Relaxed structures: Pnma Ni2Si(001) on F-43m SiC(110)

3 cells of Ni2Si(001) on 4 of SiC(110), with [1-10] along [1-10]; the film is strained by +2.2% and −4.0% in the plane and +1.4% along its normal. The learned potential PET-MAD placed the film on the substrate, for up to three pairs of terminations. DFT then relaxed up to 6 Å on each side of the interface, with the rest of the substrate held and the rest of the film rigid, and the same atoms of each slab alone.

The interface (48 C, 48 Ni and 72 Si atoms), relaxed in r2SCAN+rVV10:
168
Lattice="6.1523 0 0 0 8.7007 0 0 0 44.8" pbc="T T F"
C 3.074 1.129 6.64
C 6.15 1.129 6.64
C 3.074 5.479 6.64
C 6.15 5.479 6.64
Si 1.534 1.952 6.878
Si 4.611 1.952 6.878
Si 1.534 6.303 6.878
Si 4.611 6.303 6.878
Si 3.075 0.003 8.109
Si 6.151 0.003 8.109
C 1.536 3.291 8.147
C 4.612 3.291 8.147
Si 3.075 4.353 8.109
Si 6.151 4.353 8.109
C 1.536 7.641 8.147
C 4.612 7.641 8.147
C 3.075 1.085 9.691
C 6.151 1.085 9.691
Si 1.537 2.173 9.718
Si 4.613 2.173 9.718
C 3.075 5.435 9.691
C 6.151 5.435 9.691
Si 1.537 6.523 9.718
Si 4.613 6.523 9.718
Si 3.075 0.003 11.232
Si 6.151 0.003 11.232
C 1.536 3.267 11.236
C 4.613 3.267 11.236
Si 3.075 4.353 11.232
Si 6.151 4.353 11.232
C 1.536 7.617 11.236
C 4.613 7.617 11.236
C 0 1.088 12.771
C 3.076 1.088 12.771
Si 1.538 2.175 12.771
Si 4.614 2.175 12.771
C 0 5.438 12.771
C 3.076 5.438 12.771
Si 1.538 6.526 12.771
Si 4.614 6.526 12.771
Si 0 0 14.309
Si 3.076 0 14.309
C 1.538 3.263 14.309
C 4.614 3.263 14.309
Si 0 4.35 14.309
Si 3.076 4.35 14.309
C 1.538 7.613 14.309
C 4.614 7.613 14.309
C 0 1.088 15.847
C 3.076 1.088 15.847
Si 1.538 2.175 15.847
Si 4.614 2.175 15.847
C 0 5.438 15.847
C 3.076 5.438 15.847
Si 1.538 6.526 15.847
Si 4.614 6.526 15.847
Si 0 0 17.385
Si 3.076 0 17.385
C 1.538 3.263 17.385
C 4.614 3.263 17.385
Si 0 4.35 17.385
Si 3.076 4.35 17.385
C 1.538 7.613 17.385
C 4.614 7.613 17.385
C 0.001 1.084 18.917
C 3.08 1.083 18.93
Si 1.54 2.174 18.917
Si 4.616 2.175 18.925
C 0.002 5.438 18.932
C 3.079 5.442 18.918
Si 1.541 6.524 18.925
Si 4.617 6.524 18.929
C 1.543 3.276 20.442
Si 3.079 4.36 20.45
Si 0.005 8.681 20.445
C 4.611 3.274 20.463
Si 0.001 4.353 20.48
C 1.547 7.603 20.466
C 4.62 7.593 20.482
Si 3.086 8.686 20.471
C 0.007 1.11 21.925
Si 1.539 2.156 21.941
C 3.079 1.095 21.993
Si 4.624 2.165 21.99
C 0.01 5.442 22.045
C 3.08 5.444 22.015
Si 1.534 6.541 22.039
Si 4.628 6.515 22.052
Si 3.071 4.219 23.414
Si 6.143 0.102 23.499
C 1.541 3.205 23.459
C 4.693 3.201 23.529
C 1.494 7.696 23.519
C 4.625 7.68 23.504
Si 3.042 0.028 23.565
Si 0.062 4.34 23.618
Ni 5.322 1.794 24.923
Ni 0.738 6.499 24.89
Si 1.328 2.376 25.16
Ni 4.363 4.085 25.221
Si 4.642 7.864 25.38
Ni 3.204 1.149 25.565
Si 2.517 5.306 25.581
Ni 0.488 0.17 26.034
Ni 0.422 4.429 26.168
Ni 2.523 7.521 26.261
Ni 4.463 5.971 26.797
Ni 2.548 3.22 26.898
Si 0.379 6.845 27.23
Si 4.7 3.679 27.383
Si 2.265 0.909 27.514
Ni 0.348 2.318 27.613
Ni 4.45 8.3 27.654
Ni 2.174 5.479 27.82
Ni 4.006 1.935 28.579
Ni 5.995 5.018 28.627
Ni 1.947 7.768 28.69
Si 5.854 0.698 29.007
Si 1.625 3.638 29.007
Si 3.819 6.501 28.987
Ni 3.774 4.269 29.565
Ni 5.869 7.244 29.64
Ni 1.763 1.411 29.676
Ni 5.847 2.861 30.223
Ni 3.811 8.648 30.244
Ni 1.743 5.755 30.305
Si 3.772 2.145 30.916
Si 5.822 5.045 30.916
Si 1.721 7.945 30.916
Ni 6.008 0.577 31.274
Ni 1.907 3.478 31.274
Ni 3.957 6.378 31.274
Ni 2.201 1.093 32.169
Ni 4.252 3.994 32.169
Ni 0.15 6.894 32.169
Si 0.336 2.426 32.525
Si 2.387 5.327 32.525
Si 4.438 8.227 32.525
Ni 4.413 1.714 33.185
Ni 0.311 4.614 33.185
Ni 2.362 7.514 33.185
Ni 0.317 0.26 33.762
Ni 2.368 3.16 33.762
Ni 4.418 6.06 33.762
Si 2.37 0.984 34.483
Si 4.421 3.884 34.483
Si 0.319 6.784 34.483
Ni 0.163 2.544 34.791
Ni 2.214 5.444 34.791
Ni 4.265 8.345 34.791
Ni 3.964 2.03 35.682
Ni 6.014 4.931 35.682
Ni 1.913 7.831 35.682
Si 5.9 0.663 36.016
Si 1.799 3.563 36.016
Si 3.849 6.464 36.016
Ni 1.825 1.368 36.878
Ni 3.876 4.268 36.878
Ni 5.926 7.169 36.878
Ni 5.897 2.84 37.237
Ni 1.796 5.74 37.237
Ni 3.846 8.64 37.237
Si 3.844 2.117 38.008
Si 5.895 5.018 38.008
Si 1.793 7.918 38.008
Ni 6.027 0.573 38.203
Ni 1.925 3.473 38.203
Ni 3.976 6.373 38.203

The strained slab of Pnma Ni2Si(001) alone (48 Ni and 24 Si atoms), relaxed in r2SCAN+rVV10:
72
Lattice="6.1523 0 0 0 8.7007 0 0 0 26.88" pbc="T T F"
Ni 2.227 1.058 6.938
Ni 4.28 3.956 6.939
Ni 0.178 6.858 6.938
Si 0.333 2.399 7.162
Si 2.386 5.299 7.162
Si 4.437 8.199 7.162
Ni 4.417 1.685 7.877
Ni 0.317 4.586 7.877
Ni 2.368 7.486 7.877
Ni 0.284 0.26 8.268
Ni 2.335 3.16 8.266
Ni 4.386 6.06 8.266
Si 2.399 0.939 9.123
Si 4.449 3.84 9.124
Si 0.348 6.739 9.123
Ni 0.226 2.475 9.481
Ni 2.278 5.375 9.481
Ni 4.328 8.275 9.481
Ni 4.011 1.974 10.345
Ni 6.062 4.874 10.345
Ni 1.961 7.774 10.345
Si 5.883 0.651 10.702
Si 1.781 3.551 10.702
Si 3.833 6.451 10.702
Ni 1.8 1.363 11.363
Ni 3.851 4.263 11.363
Ni 5.902 7.164 11.363
Ni 5.904 2.81 11.994
Ni 1.802 5.711 11.994
Ni 3.853 8.611 11.994
Si 3.836 2.092 12.638
Si 5.887 4.993 12.638
Si 1.785 7.893 12.638
Ni 6.072 0.525 12.996
Ni 1.971 3.426 12.996
Ni 4.022 6.326 12.996
Ni 2.265 1.041 13.89
Ni 4.316 3.941 13.89
Ni 0.214 6.842 13.89
Si 0.4 2.374 14.247
Si 2.451 5.274 14.247
Si 4.502 8.175 14.247
Ni 4.477 1.662 14.906
Ni 0.376 4.562 14.906
Ni 2.427 7.462 14.906
Ni 0.381 0.207 15.484
Ni 2.432 3.108 15.484
Ni 4.483 6.008 15.484
Si 2.434 0.932 16.205
Si 4.485 3.832 16.205
Si 0.383 6.732 16.205
Ni 0.228 2.492 16.512
Ni 2.278 5.392 16.512
Ni 4.329 8.292 16.512
Ni 4.028 1.978 17.404
Ni 6.079 4.878 17.404
Ni 1.977 7.779 17.404
Si 5.965 0.611 17.738
Si 1.863 3.511 17.738
Si 3.914 6.411 17.738
Ni 1.889 1.316 18.599
Ni 3.94 4.216 18.599
Ni 5.991 7.116 18.599
Ni 5.962 2.788 18.959
Ni 1.86 5.688 18.959
Ni 3.911 8.588 18.959
Si 3.908 2.065 19.73
Si 5.959 4.966 19.73
Si 1.858 7.866 19.73
Ni 6.091 0.52 19.924
Ni 1.99 3.421 19.924
Ni 4.04 6.321 19.924

The interface (48 C, 48 Ni and 72 Si atoms), relaxed in r2SCAN+rVV10:
168
Lattice="6.1523 0 0 0 8.7007 0 0 0 44.8" pbc="T T F"
C 3.074 1.129 6.679
C 6.15 1.129 6.679
C 3.074 5.479 6.679
C 6.15 5.479 6.679
Si 1.534 1.952 6.916
Si 4.611 1.952 6.916
Si 1.534 6.303 6.916
Si 4.611 6.303 6.916
Si 3.075 0.003 8.148
Si 6.151 0.003 8.148
Si 3.075 4.353 8.148
Si 6.151 4.353 8.148
C 1.536 3.291 8.186
C 4.612 3.291 8.186
C 1.536 7.641 8.186
C 4.612 7.641 8.186
C 3.075 1.085 9.73
C 6.151 1.085 9.73
C 3.075 5.435 9.73
C 6.151 5.435 9.73
Si 1.537 2.173 9.756
Si 4.613 2.173 9.756
Si 1.537 6.523 9.756
Si 4.613 6.523 9.756
Si 3.075 0.003 11.271
Si 6.151 0.003 11.271
C 1.536 3.267 11.274
C 4.613 3.267 11.274
Si 3.075 4.353 11.271
Si 6.151 4.353 11.271
C 1.536 7.617 11.274
C 4.613 7.617 11.274
C 0 1.088 12.809
C 3.076 1.088 12.809
Si 1.538 2.175 12.809
Si 4.614 2.175 12.809
C 0 5.438 12.809
C 3.076 5.438 12.809
Si 1.538 6.526 12.809
Si 4.614 6.526 12.809
Si 0 0 14.347
Si 3.076 0 14.347
C 1.538 3.263 14.347
C 4.614 3.263 14.347
Si 0 4.35 14.347
Si 3.076 4.35 14.347
C 1.538 7.613 14.347
C 4.614 7.613 14.347
C 0 1.088 15.885
C 3.076 1.088 15.885
Si 1.538 2.175 15.885
Si 4.614 2.175 15.885
C 0 5.438 15.885
C 3.076 5.438 15.885
Si 1.538 6.526 15.885
Si 4.614 6.526 15.885
Si 0 0 17.424
Si 3.076 0 17.424
C 1.538 3.263 17.424
C 4.614 3.263 17.424
Si 0 4.35 17.424
Si 3.076 4.35 17.424
C 1.538 7.613 17.424
C 4.614 7.613 17.424
C 0.002 1.09 18.96
C 3.076 1.098 18.958
Si 1.536 2.18 18.966
Si 4.619 2.178 18.968
C 0 5.438 18.966
C 3.077 5.435 18.953
Si 1.539 6.526 18.964
Si 4.613 6.525 18.955
Si 0.001 0.005 20.493
Si 3.072 0.015 20.489
C 1.537 3.257 20.516
C 4.624 3.254 20.516
Si 0.003 4.349 20.508
Si 3.083 4.333 20.48
C 1.542 7.623 20.504
C 4.608 7.633 20.481
C 3.078 1.118 22.04
C 3.091 5.441 21.977
C 6.149 5.488 22.014
Si 1.558 6.517 22.045
Si 4.611 6.527 21.985
C 0 1.079 22.053
Si 1.528 2.176 22.078
Si 4.622 2.196 22.102
C 1.469 3.315 23.545
Si 3.083 4.361 23.518
C 4.627 7.572 23.532
Si 0.042 8.599 23.506
Si 3.066 8.644 23.463
C 4.616 3.307 23.621
Si 6.122 4.488 23.598
C 1.592 7.564 23.603
Ni 2.198 5.968 24.908
Ni 6.066 2.639 25.026
Ni 4.466 0.16 25.162
Si 4.416 6.511 25.164
Si 1.841 3.763 25.495
Ni 3.809 2.508 25.664
Ni 2.178 8.193 25.736
Si 0.337 0.636 25.831
Ni 6.105 5.165 25.825
Ni 3.584 4.853 26.649
Ni 1.676 1.968 26.825
Ni 5.806 7.504 26.808
Si 3.474 0.692 27.145
Si 5.375 3.48 27.12
Si 1.523 6.345 27.096
Ni 3.562 7.125 27.712
Ni 5.58 1.277 27.814
Ni 1.398 4.196 27.814
Ni 1.476 8.534 28.329
Ni 3.51 2.77 28.387
Ni 5.527 5.589 28.388
Si 3.419 4.988 28.964
Si 1.436 2.016 29.096
Si 5.545 7.809 29.055
Ni 3.671 0.446 29.396
Ni 5.721 3.333 29.404
Ni 1.582 6.286 29.398
Ni 6.028 0.934 30.309
Ni 1.947 3.864 30.285
Ni 3.982 6.736 30.277
Si 4.172 2.269 30.645
Si 0.071 5.169 30.645
Si 2.121 8.069 30.645
Ni 2.097 1.556 31.305
Ni 4.148 4.457 31.305
Ni 0.046 7.357 31.305
Ni 4.147 0.109 31.922
Ni 0.045 3.009 31.922
Ni 2.096 5.909 31.922
Si 0.069 0.821 32.583
Si 2.119 3.721 32.583
Si 4.17 6.622 32.583
Ni 3.985 2.388 32.938
Ni 6.036 5.288 32.938
Ni 1.935 8.188 32.938
Ni 1.635 1.882 33.821
Ni 3.686 4.782 33.821
Ni 5.737 7.683 33.821
Si 3.502 0.558 34.199
Si 5.553 3.458 34.199
Si 1.452 6.358 34.199
Ni 5.589 1.259 34.849
Ni 1.487 4.159 34.849
Ni 3.538 7.06 34.849
Ni 3.548 2.703 35.408
Ni 5.598 5.603 35.408
Ni 1.497 8.504 35.408
Si 1.438 2.021 36.1
Si 3.488 4.921 36.1
Si 5.539 7.822 36.1
Ni 3.711 0.414 36.503
Ni 5.762 3.314 36.503
Ni 1.661 6.214 36.503
Ni 6.036 0.945 37.36
Ni 1.935 3.845 37.36
Ni 3.986 6.746 37.36
Si 4.172 2.264 37.74
Si 0.07 5.165 37.74
Si 2.121 8.065 37.74
Ni 2.129 1.534 38.179
Ni 4.18 4.434 38.179
Ni 0.079 7.334 38.179

The strained slab of Pnma Ni2Si(001) alone (48 Ni and 24 Si atoms), relaxed in r2SCAN+rVV10:
72
Lattice="6.1523 0 0 0 8.7007 0 0 0 26.88" pbc="T T F"
Ni 2.056 6.003 6.813
Ni 5.958 2.817 7.008
Ni 4.29 0.368 7.055
Si 0.296 0.676 7.185
Si 4.105 6.806 7.309
Si 1.781 3.874 7.353
Ni 5.936 5.322 7.723
Ni 3.692 2.636 7.764
Ni 2.059 8.217 7.766
Ni 1.542 1.938 8.606
Ni 3.544 4.934 8.55
Ni 5.798 7.683 8.582
Si 5.351 3.58 9.014
Si 1.438 6.368 8.954
Si 3.392 0.755 9.05
Ni 5.518 1.328 9.589
Ni 1.377 4.201 9.694
Ni 3.524 7.185 9.656
Ni 1.425 8.591 10.246
Ni 3.447 2.817 10.309
Ni 5.505 5.683 10.258
Si 1.352 2.089 10.901
Si 3.388 5.036 10.859
Si 5.481 7.899 10.875
Ni 3.624 0.508 11.285
Ni 5.661 3.405 11.273
Ni 1.545 6.327 11.264
Ni 5.987 0.998 12.151
Ni 1.889 3.911 12.168
Ni 3.94 6.803 12.158
Si 4.124 2.325 12.519
Si 0.022 5.225 12.519
Si 2.073 8.125 12.519
Ni 2.049 1.612 13.179
Ni 4.099 4.512 13.179
Ni 6.15 7.412 13.179
Ni 4.098 0.165 13.796
Ni 6.149 3.065 13.796
Ni 2.048 5.965 13.796
Si 0.02 0.877 14.457
Si 2.071 3.777 14.457
Si 4.122 6.677 14.457
Ni 3.937 2.443 14.812
Ni 5.988 5.343 14.812
Ni 1.886 8.244 14.812
Ni 1.587 1.938 15.695
Ni 3.638 4.838 15.695
Ni 5.688 7.738 15.695
Si 3.454 0.614 16.073
Si 5.505 3.514 16.073
Si 1.403 6.414 16.073
Ni 5.54 1.315 16.722
Ni 1.439 4.215 16.722
Ni 3.489 7.115 16.722
Ni 3.499 2.759 17.282
Ni 5.55 5.659 17.282
Ni 1.448 8.559 17.282
Si 1.389 2.077 17.974
Si 3.44 4.977 17.974
Si 5.491 7.877 17.974
Ni 3.663 0.47 18.377
Ni 5.714 3.37 18.377
Ni 1.612 6.27 18.377
Ni 5.988 1.001 19.234
Ni 1.886 3.901 19.234
Ni 3.937 6.801 19.234
Si 4.124 2.32 19.614
Si 0.022 5.22 19.614
Si 2.073 8.12 19.614
Ni 2.081 1.589 20.053
Ni 4.132 4.49 20.053
Ni 0.03 7.39 20.053

The interface (48 C, 48 Ni and 72 Si atoms), relaxed in r2SCAN+rVV10:
168
Lattice="6.1523 0 0 0 8.7007 0 0 0 44.8" pbc="T T F"
C 3.074 1.129 6.549
C 6.15 1.129 6.549
C 3.074 5.479 6.549
C 6.15 5.479 6.549
Si 1.534 1.952 6.787
Si 4.611 1.952 6.787
Si 1.534 6.303 6.787
Si 4.611 6.303 6.787
Si 3.075 0.003 8.018
Si 6.151 0.003 8.018
Si 3.075 4.353 8.018
Si 6.151 4.353 8.018
C 1.536 3.291 8.056
C 4.612 3.291 8.056
C 1.536 7.641 8.056
C 4.612 7.641 8.056
C 3.075 1.085 9.6
C 6.151 1.085 9.6
Si 1.537 2.173 9.627
Si 4.613 2.173 9.627
C 3.075 5.435 9.6
C 6.151 5.435 9.6
Si 1.537 6.523 9.627
Si 4.613 6.523 9.627
Si 3.075 0.003 11.141
Si 6.151 0.003 11.141
C 1.536 3.267 11.145
C 4.613 3.267 11.145
Si 3.075 4.353 11.141
Si 6.151 4.353 11.141
C 1.536 7.617 11.145
C 4.613 7.617 11.145
C 0 1.088 12.679
C 3.076 1.088 12.679
Si 1.538 2.175 12.679
Si 4.614 2.175 12.679
C 0 5.438 12.679
C 3.076 5.438 12.679
Si 1.538 6.526 12.679
Si 4.614 6.526 12.679
Si 0 0 14.218
Si 3.076 0 14.218
C 1.538 3.263 14.218
C 4.614 3.263 14.218
Si 0 4.35 14.218
Si 3.076 4.35 14.218
C 1.538 7.613 14.218
C 4.614 7.613 14.218
C 0 1.088 15.756
C 3.076 1.088 15.756
Si 1.538 2.175 15.756
Si 4.614 2.175 15.756
C 0 5.438 15.756
C 3.076 5.438 15.756
Si 1.538 6.526 15.756
Si 4.614 6.526 15.756
Si 0 0 17.294
Si 3.076 0 17.294
C 1.538 3.263 17.294
C 4.614 3.263 17.294
Si 0 4.35 17.294
Si 3.076 4.35 17.294
C 1.538 7.613 17.294
C 4.614 7.613 17.294
C 0.005 1.091 18.835
C 3.077 1.091 18.824
Si 1.541 2.179 18.832
Si 4.616 2.178 18.836
C 0.003 5.436 18.837
C 3.078 5.438 18.833
Si 1.54 6.525 18.839
Si 4.618 6.524 18.826
Si 3.075 0 20.352
C 1.543 3.262 20.374
C 4.617 3.265 20.373
Si 0.004 4.344 20.379
Si 3.08 4.35 20.374
C 1.543 7.605 20.385
C 4.621 7.627 20.35
Si 0.013 8.699 20.369
C 0.003 1.117 21.915
C 3.089 1.093 21.878
Si 1.55 2.179 21.919
Si 4.615 2.179 21.926
C 3.096 5.456 21.899
C 6.145 5.451 21.912
Si 4.623 6.52 21.858
Si 1.538 6.51 21.957
C 1.553 3.365 23.347
Si 0.016 8.634 23.344
Si 3.077 8.636 23.346
C 4.622 3.225 23.446
Si 6.077 4.348 23.448
Si 3.143 4.366 23.443
C 4.644 7.596 23.386
C 1.536 7.653 23.404
Si 4.731 6.59 24.965
Si 1.445 3.472 25.175
Si 3.123 1.1 25.308
Ni 5.082 2.38 25.274
Ni 1.123 8.195 25.349
Ni 3.045 5.245 25.56
Ni 5.907 4.87 25.827
Ni 1.277 1.704 26.425
Ni 3.336 7.702 26.385
Si 5.534 0.464 26.519
Si 3.926 3.621 26.739
Si 1.491 6.362 26.679
Ni 5.566 7.01 27.197
Ni 3.608 1.345 27.434
Ni 1.645 4.093 27.358
Ni 5.694 2.7 27.915
Ni 3.554 5.65 28.03
Ni 1.537 8.461 27.974
Si 5.681 4.909 28.383
Si 1.604 2.001 28.649
Si 3.661 7.838 28.612
Ni 5.521 0.414 28.912
Ni 3.476 3.34 28.969
Ni 1.325 6.192 28.958
Ni 1.002 3.819 29.82
Ni 5.149 6.66 29.814
Ni 3.135 0.908 29.869
Si 4.986 2.22 30.193
Si 2.874 5.105 30.226
Si 0.831 7.993 30.216
Ni 0.885 1.506 30.851
Ni 4.987 4.407 30.851
Ni 2.936 7.307 30.851
Ni 4.987 0.058 31.466
Ni 2.936 2.959 31.466
Ni 0.885 5.859 31.466
Si 2.911 0.77 32.128
Si 0.86 3.67 32.128
Si 4.962 6.57 32.128
Ni 5.147 2.337 32.486
Ni 3.097 5.237 32.486
Ni 1.046 8.137 32.486
Ni 1.337 1.827 33.362
Ni 5.438 4.727 33.362
Ni 3.387 7.627 33.362
Si 5.626 0.503 33.729
Si 3.575 3.403 33.729
Si 1.525 6.303 33.729
Ni 3.532 1.201 34.387
Ni 1.481 4.102 34.387
Ni 5.583 7.002 34.387
Ni 5.586 2.652 34.99
Ni 3.535 5.552 34.99
Ni 1.484 8.453 34.99
Si 1.526 1.955 35.64
Si 5.627 4.856 35.64
Si 3.576 7.756 35.64
Ni 5.43 0.367 35.974
Ni 3.379 3.267 35.974
Ni 1.328 6.168 35.974
Ni 3.036 0.848 36.899
Ni 0.985 3.748 36.899
Ni 5.087 6.649 36.899
Si 4.864 2.14 37.476
Si 2.813 5.04 37.476
Si 0.762 7.941 37.476
Ni 0.827 1.461 37.755
Ni 4.929 4.361 37.755
Ni 2.878 7.261 37.755
Ni 2.836 2.882 38.271
Ni 0.785 5.782 38.271
Ni 4.886 8.683 38.271

The strained slab of Pnma Ni2Si(001) alone (48 Ni and 24 Si atoms), relaxed in r2SCAN+rVV10:
72
Lattice="6.1523 0 0 0 8.7007 0 0 0 26.88" pbc="T T F"
Si 3.184 0.968 6.846
Si 1.133 3.868 6.846
Si 5.234 6.767 6.847
Ni 5.207 2.394 7.158
Ni 3.156 5.294 7.158
Ni 1.105 8.194 7.158
Ni 1.419 1.892 7.979
Ni 5.52 4.792 7.979
Ni 3.469 7.692 7.979
Si 5.681 0.554 8.304
Si 3.63 3.453 8.303
Si 1.579 6.354 8.303
Ni 3.638 1.286 9.086
Ni 1.587 4.186 9.086
Ni 5.689 7.087 9.085
Ni 5.702 2.743 9.654
Ni 3.651 5.644 9.654
Ni 1.6 8.544 9.654
Si 1.633 2.042 10.284
Si 5.735 4.942 10.284
Si 3.684 7.842 10.284
Ni 5.552 0.464 10.637
Ni 3.502 3.364 10.636
Ni 1.451 6.264 10.636
Ni 3.162 0.947 11.556
Ni 1.112 3.847 11.556
Ni 5.213 6.747 11.556
Si 5.013 2.257 11.912
Si 2.963 5.157 11.912
Si 0.912 8.057 11.912
Ni 0.947 1.555 12.561
Ni 5.049 4.455 12.561
Ni 2.998 7.355 12.561
Ni 5.049 0.107 13.175
Ni 2.998 3.007 13.175
Ni 0.947 5.907 13.175
Si 2.973 0.818 13.837
Si 0.922 3.719 13.837
Si 5.024 6.619 13.837
Ni 5.209 2.385 14.195
Ni 3.159 5.286 14.195
Ni 1.108 8.186 14.195
Ni 1.399 1.875 15.072
Ni 5.5 4.776 15.072
Ni 3.449 7.676 15.072
Si 5.688 0.551 15.439
Si 3.638 3.451 15.439
Si 1.587 6.351 15.439
Ni 3.594 1.25 16.096
Ni 1.543 4.15 16.096
Ni 5.645 7.05 16.096
Ni 5.648 2.701 16.7
Ni 3.597 5.601 16.7
Ni 1.546 8.501 16.7
Si 1.588 2.004 17.35
Si 5.689 4.904 17.35
Si 3.638 7.804 17.35
Ni 5.492 0.416 17.684
Ni 3.441 3.316 17.684
Ni 1.39 6.216 17.684
Ni 3.098 0.897 18.608
Ni 1.047 3.797 18.608
Ni 5.149 6.697 18.608
Si 4.926 2.188 19.186
Si 2.875 5.089 19.186
Si 0.824 7.989 19.186
Ni 0.889 1.509 19.465
Ni 4.991 4.41 19.465
Ni 2.94 7.31 19.465
Ni 4.948 0.031 19.981
Ni 2.897 2.931 19.981
Ni 0.847 5.831 19.981
